Relaxed structures from a DFT study of the aqueous cleavage of the Si-O bond of Si(OH)2(O⁻)-OSiH3 (a cluster model of SiO2 in an alkali) by HF2⁻; 3 further explicit waters

They can include metastable forms and fragments. Learned potentials proposed many of the starting structures.

The reactants' complex (2 F, 12 H, 7 O and 2 Si atoms, charge -2, singlet), relaxed in B3LYP-D4 in a continuum of water:
23
pbc="F F F"
O 0.346 0.401 1.615
Si 1.244 -0.197 0.39
O 0.594 -1.585 -0.192
O 1.523 0.891 -0.789
O 2.721 -0.562 0.987
Si 3.518 -1.185 2.281
F -0.422 1.757 -2.141
F -2.166 0.422 1.33
O -2.156 2.543 -0.274
O -1.953 -0.156 -2.926
O -2.065 -1.446 -0.487
H -0.397 -1.601 -0.322
H 0.74 1.234 -1.333
H 4.961 -1.229 1.951
H 3.034 -2.556 2.577
H 3.309 -0.33 3.475
H -0.662 0.416 1.526
H -1.51 2.279 -0.973
H -2.188 1.764 0.335
H -1.363 0.609 -2.659
H -2.785 0.251 -3.207
H -2.202 -0.733 0.195
H -2.119 -0.988 -1.36

The products' complex (2 F, 12 H, 7 O and 2 Si atoms, charge -2, singlet), relaxed in B3LYP-D4 in a continuum of water:
23
pbc="F F F"
O -0.004 1.684 1.943
Si -0.784 0.294 2.284
O -1.807 -0.158 1.116
O 0.195 -0.893 2.796
O -1.051 0.156 -1.285
Si -2.025 0.569 -2.502
F -1.682 0.64 3.584
F 1.647 -1.996 1.083
O 0.21 -2.242 -1.164
O 3.059 -0.143 -0.028
O 0.996 1.646 -0.508
H 0.411 1.748 1.029
H 0.787 -1.356 2.107
H -1.648 1.879 -3.118
H -3.453 0.702 -2.074
H -2.013 -0.433 -3.614
H -1.535 -0.02 0.128
H -0.258 -1.371 -1.24
H 0.732 -2.171 -0.329
H 3.655 0.219 0.643
H 2.553 -0.872 0.436
H 0.256 1.088 -0.89
H 1.758 1.028 -0.397

An intermediate (2 F, 12 H, 7 O and 2 Si atoms, charge -2, singlet), relaxed in B3LYP-D4 in a continuum of water:
23
pbc="F F F"
O -0.344 2.429 -0.407
Si -1.072 1.253 0.556
O -2.748 1.048 0.569
O -0.119 0.349 1.602
O -0.946 0.052 -0.747
Si -1.972 -1.094 -1.289
F -1.212 2.456 1.797
F 3.13 -0.881 -0.039
O 1.567 -0.05 -1.992
O 1.075 -2.075 0.952
O 2.614 1.126 1.594
H -0.111 2.091 -1.282
H 0.176 -0.527 1.264
H -3.13 -0.529 -2.032
H -2.5 -1.953 -0.194
H -1.222 -1.97 -2.228
H -3.19 1.591 1.236
H 2.185 -0.353 -1.277
H 0.686 -0.032 -1.559
H 1.899 -1.67 0.546
H 0.707 -2.644 0.26
H 1.649 0.989 1.693
H 2.877 0.394 0.978
